Crystal record: CaZn3Bi2N6 (P1)

This crystal was built from Mg2AsN3 (Cmc21; itself a constructed crystal) by replacing 25% of the Mg by Ca in an ordered pattern, then replacing As by Bi, then replacing Mg by Zn.

We optimised the atoms and lattice with plane-wave r2SCAN in our DFT code. We then ran the hybrid HSE06 (VASP) on the result. For comparison we relaxed it with PBEsol (our DFT code).

Computing times, on virtual CPUs of a shared AMD EPYC server
Method | k-points | One run
r2SCAN (our DFT code) | 5×5×5 | 2.7 min on 1 CPU
PBEsol (our DFT code) | 5×5×5 | 95 s on 1 CPU
r2SCAN+D3(BJ)-ATM (our DFT code) | 5×5×5 | 86 s on 1 CPU
HSE06 (VASP) | 3×3×3 | not given
r2SCANh+SOC (our DFT code) | 3×3×3 | 3.3 min on 8 CPUs
One run is the wall time to compute the 12-atom cell from scratch, at fixed geometry with those k-points, plus any analysis of its bands, orbitals and charges, which differs between methods. Semilocal runs correct the energies, forces and stresses of r2SCANh+SOC (our DFT code) for a coarse k-mesh, and a single run's time leaves them out.

Spin-orbit coupling is left out of the properties listed below, though the crystal holds Bi.

The crystal is triclinic (P1). Its primitive cell in extended XYZ format, in Å:
12
Lattice="5.2697 -3 -0.0087 5.2884 3.0318 -0.0008 -0.0054 0.007 5.559" pbc="T T T"
N 5.082 -0.931 4.949
N 5.25 1.061 2.178
N 1.784 0.985 2.373
N 8.974 -0.792 4.819
N 8.712 1.009 2.085
N 7.127 1.82 4.838
Ca 1.873 0.998 5.51
Zn 8.737 -0.907 2.823
Zn 8.761 1.006 0.056
Zn 7.079 1.997 2.832
Bi 5.194 -1.068 2.785
Bi 5.313 1.126 5.546

Property | Method and value
Band gap (eV) | r2SCAN gives 0.00, HSE06 gives 0.59, PBEsol gives 0.00
Formation energy (eV/atom) | r2SCAN gives 0.177, PBEsol gives 0.201
Volume per atom (Å³) | r2SCAN gives 14.75, PBEsol gives 14.59
Bulk modulus (GPa) | PBEsol gives 116
Shear modulus (GPa) | PBEsol gives 43
Debye temperature from elasticity (K) | PBEsol gives 337

It has no band gap in r2SCAN.

At 0 K, r2SCAN finds no imaginary vibration at the zone centre. In r2SCAN it is unstable against its elements.